Relaxed structures: Fm-3m Al(100) on P4/nmm AgLaOS(102)

6 cells of Al(100) on 1 of AgLaOS(102), with [001] along [010]; the film is strained by +1.9% and +1.6% in the plane and −1.7% along its normal. The learned potential PET-MAD placed the film on the substrate, for up to three pairs of terminations. DFT then relaxed up to 6 Å on each side of the interface, with the rest of the substrate held and the rest of the film rigid, and the same atoms of each slab alone.

The interface (12 Ag, 36 Al, 12 La, 12 O and 12 S atoms), relaxed in r2SCAN+rVV10:
84
Lattice="4.0521 0 0 0 12.118 0 0 0 43.2" pbc="T T F"
O 0.002 4.626 7.326
S 0.002 1.232 7.591
Ag 0.003 10.714 7.622
La 2.024 3.716 8.06
La 0 6.855 8.06
S 2.029 9.266 8.182
Ag 2.027 0.139 8.773
O 2.026 5.942 8.81
Ag 4.051 1.325 10.282
O 0.001 7.306 10.316
S 0.005 3.929 10.624
La 4.05 9.608 10.954
La 2.025 6.397 11.161
S 2.028 12.057 11.435
Ag 2.025 2.601 11.798
O 2.026 8.682 11.769
Ag 0 3.988 13.28
O 0 10.047 13.28
S 0 6.635 13.623
La 0 0.2 13.962
La 2.026 9.132 14.103
S 2.026 2.696 14.442
Ag 2.026 5.343 14.786
O 2.026 11.402 14.786
O 0 0.639 16.292
Ag 0 6.698 16.292
S 0 9.345 16.636
La 0 2.909 16.975
La 2.026 11.842 17.116
S 2.026 5.406 17.454
O 2.026 1.994 17.798
Ag 2.026 8.053 17.798
O 0.001 3.37 19.276
Ag 0.001 9.453 19.372
S 0.001 12.044 19.617
La 0.001 5.612 19.941
La 2.027 2.413 20.127
S 2.027 8.124 20.491
O 2.027 4.72 20.774
Ag 2.027 11.014 20.86
O 0.002 6.07 22.332
S 0.001 2.615 22.555
Ag 0.003 0.091 22.757
La 0.002 8.315 22.914
La 2.028 5.047 23.07
S 2.029 10.618 23.381
O 2.028 7.392 23.942
Ag 2.029 1.714 24.265
Al 2.029 7.421 25.728
Al 2.03 11.407 25.719
Al 0.004 1.308 26.062
Al 0.004 5.359 26.145
Al 2.03 3.428 26.211
Al 0.004 9.392 26.183
Al 0.004 7.39 28.046
Al 2.03 9.416 28.026
Al 0.004 11.447 27.984
Al 2.03 1.3 28.099
Al 0.004 3.351 28.123
Al 2.03 5.432 28.113
Al 0.004 1.329 30.116
Al 2.03 3.372 30.125
Al 0.004 5.381 30.137
Al 2.03 7.427 30.076
Al 0.004 9.438 30.114
Al 2.03 11.421 30.071
Al 2.03 1.344 32.121
Al 0.004 3.364 32.121
Al 2.03 5.383 32.121
Al 0.004 7.403 32.121
Al 2.03 9.422 32.121
Al 0.004 11.442 32.121
Al 0.005 1.343 34.106
Al 2.031 3.363 34.106
Al 0.005 5.382 34.106
Al 2.031 7.402 34.106
Al 0.005 9.422 34.106
Al 2.031 11.441 34.106
Al 2.032 1.342 36.109
Al 0.006 3.362 36.109
Al 2.032 5.381 36.109
Al 0.006 7.401 36.109
Al 2.032 9.421 36.109
Al 0.006 11.44 36.109

The slab of P4/nmm AgLaOS(102) alone (12 Ag, 12 La, 12 O and 12 S atoms), relaxed in r2SCAN+rVV10:
48
Lattice="4.0521 0 0 0 12.118 0 0 0 30.24" pbc="T T F"
O 0.002 4.626 6.906
S 0.002 1.232 7.171
Ag 0.003 10.714 7.202
La 2.024 3.716 7.64
La 0 6.855 7.64
S 2.029 9.266 7.763
Ag 2.027 0.139 8.353
O 2.026 5.942 8.39
Ag 4.051 1.325 9.862
O 0.001 7.306 9.896
S 0.005 3.929 10.204
La 4.05 9.608 10.534
La 2.025 6.397 10.742
S 2.028 12.057 11.016
O 2.026 8.682 11.349
Ag 2.025 2.601 11.378
Ag 0 3.988 12.86
O 0 10.047 12.86
S 0 6.635 13.204
La 0 0.2 13.543
La 2.026 9.132 13.683
S 2.026 2.696 14.022
Ag 2.026 5.343 14.366
O 2.026 11.402 14.366
O 0 0.639 15.872
Ag 0 6.698 15.872
S 0 9.345 16.216
La 0 2.909 16.555
La 2.026 11.842 16.696
S 2.026 5.406 17.035
O 2.026 1.994 17.379
Ag 2.026 8.053 17.379
O 0 3.353 18.889
Ag 0 9.426 18.891
S 0 12.075 19.217
La 0 5.638 19.511
La 2.026 2.419 19.713
S 2.026 8.091 20.039
O 2.026 4.728 20.353
Ag 2.026 10.74 20.386
O 0 6.077 21.874
Ag 4.052 11.887 21.933
S 4.052 2.734 22.448
La 2.026 5.162 22.611
La 4.051 8.307 22.63
Ag 2.025 1.303 23.035
S 2.026 10.765 23.058
O 2.026 7.379 23.367

The strained slab of Fm-3m Al(100) alone (36 Al atoms), relaxed in r2SCAN+rVV10:
36
Lattice="4.0521 0 0 0 12.118 0 0 0 23.04" pbc="T T F"
Al 0.009 1.356 6.475
Al 2.036 3.376 6.475
Al 0.009 5.395 6.475
Al 2.036 7.415 6.475
Al 0.009 9.435 6.475
Al 2.036 11.454 6.475
Al 2.035 1.356 8.497
Al 0.009 3.376 8.497
Al 2.035 5.395 8.497
Al 0.009 7.415 8.497
Al 2.035 9.435 8.497
Al 0.009 11.454 8.497
Al 0.009 1.356 10.513
Al 2.035 3.376 10.513
Al 0.009 5.396 10.513
Al 2.035 7.415 10.513
Al 0.009 9.435 10.513
Al 2.035 11.455 10.513
Al 2.034 1.356 12.515
Al 0.008 3.376 12.515
Al 2.034 5.396 12.515
Al 0.008 7.415 12.515
Al 2.034 9.435 12.515
Al 0.008 11.455 12.515
Al 0.009 1.355 14.501
Al 2.035 3.375 14.501
Al 0.009 5.395 14.501
Al 2.035 7.414 14.501
Al 0.009 9.434 14.501
Al 2.035 11.454 14.501
Al 2.036 1.354 16.504
Al 0.01 3.374 16.504
Al 2.036 5.394 16.504
Al 0.01 7.413 16.504
Al 2.036 9.433 16.504
Al 0.01 11.453 16.504
